Relaxed point defects in Ba2TmGaSe5 (Cmc21)

Each is one defect in a periodic cell, named by the atoms that it adds and removes. Nearby atoms may have rearranged, and its site needn't be the most stable one. Unless it was free, the lattice is the bulk crystal's, which may come from another functional.

One interstitial Cu atom (Ba8CuGa4Se20Tm4), relaxed in r2SCAN with the lattice free:
37
Lattice="8.533 0.0003 0.0004 2.1336 9.4008 -0.0161 -14.9325 -9.4238 13.3621" pbc="T T T"
Ba 4.268 2.294 0.015
Ba 8.537 2.317 0.018
Se 4.265 5.602 0.312
Se 8.54 5.617 0.317
Se 0.001 -0.839 2.112
Se 4.27 -0.849 2.077
Tm 2.138 5.604 2.154
Tm 6.4 5.591 2.158
Se 2.138 2.893 2.374
Se 6.402 2.883 2.373
Ga -2.142 -1.08 3.38
Ga 2.146 -1.069 3.381
Se -0.005 5.919 4.119
Se 4.275 5.928 4.12
Ba 0.005 2.4 4.76
Ba 4.267 2.432 4.762
Se -2.162 0.035 5.478
Se 2.167 0.039 5.488
Ba -0.001 -2.173 6.516
Ba -4.262 -2.272 6.642
Se -2.127 3.793 6.922
Se 2.135 3.792 7.023
Tm -6.27 -5.748 8.82
Tm -2.257 -5.75 8.823
Se -4.243 0.757 8.78
Se -0.017 0.764 8.799
Cu -8.531 -4.12 9.034
Se -6.443 -2.944 9.075
Se -2.086 -2.943 9.082
Ga -6.39 1.065 10.035
Ga -2.137 1.008 10.102
Se -4.265 -5.956 10.817
Se -8.526 -5.912 10.783
Ba -4.268 -2.427 11.553
Ba -8.524 -2.278 11.691
Se -10.706 -0.003 12.237
Se -6.358 0.046 12.179
